Relaxed crystal structures

CaAl2Se4 (Cccm), relaxed in r2SCAN:
{"group": "Cccm", "cell": {"a": 6.226, "b": 10.69, "c": 10.691}, "sites": [["Ca", "4a", 0, 0, 0.25], ["Al", "8l", 0.0013, 0.2614, 0], ["Se", "8k", 0.25, 0.25, 0.1709], ["Se", "8l", 0.2318, 0.9199, 0]]}

Ca2AlO3Cl (P4/nmm), relaxed in r2SCAN:
{"group": "P4/nmm", "origin": 2, "cell": {"a": 3.671, "c": 14.341}, "sites": [["Ca", "2c", 0.25, 0.25, 0.0871], ["Ca", "2c", 0.25, 0.25, 0.3237], ["Al", "2c", 0.25, 0.25, 0.8041], ["O", "2c", 0.25, 0.25, 0.9294], ["O", "4f", 0.75, 0.25, 0.2188], ["Cl", "2c", 0.25, 0.25, 0.5913]]}

Ca2AlO3Br (P4/nmm), relaxed in r2SCAN:
{"group": "P4/nmm", "origin": 2, "cell": {"a": 3.689, "c": 15.348}, "sites": [["Ca", "2c", 0.25, 0.25, 0.0814], ["Ca", "2c", 0.25, 0.25, 0.3014], ["Al", "2c", 0.25, 0.25, 0.8175], ["O", "2c", 0.25, 0.25, 0.9343], ["O", "4f", 0.75, 0.25, 0.2039], ["Br", "2c", 0.25, 0.25, 0.604]]}

CaGaAlSe4 (P4/nbm), relaxed in r2SCAN:
{"group": "P4/nbm", "origin": 2, "cell": {"a": 7.538, "c": 6.224}, "sites": [["Ca", "2a", 0.25, 0.25, 0], ["Ga", "2c", 0.75, 0.25, 0], ["Al", "2d", 0.75, 0.25, 0.5], ["Se", "8m", 0.0772, 0.9228, 0.2487]]}

CaAl2Se2S2 (Cccm), relaxed in r2SCAN:
{"group": "Cccm", "cell": {"a": 6.097, "b": 10.327, "c": 10.559}, "sites": [["Ca", "4a", 0, 0, 0.25], ["Al", "8l", 0.0075, 0.2639, 0], ["Se", "8k", 0.25, 0.25, 0.3289], ["S", "8l", 0.227, 0.0849, 0]]}

Ca2AlO3Cl (P4/nmm), relaxed in PBE0:
{"group": "P4/nmm", "origin": 2, "cell": {"a": 3.667, "c": 14.855}, "sites": [["Ca", "2c", 0.25, 0.25, 0.0841], ["Ca", "2c", 0.25, 0.25, 0.3123], ["Al", "2c", 0.25, 0.25, 0.8109], ["O", "2c", 0.25, 0.25, 0.9317], ["O", "4f", 0.75, 0.25, 0.2114], ["Cl", "2c", 0.25, 0.25, 0.6042]]}
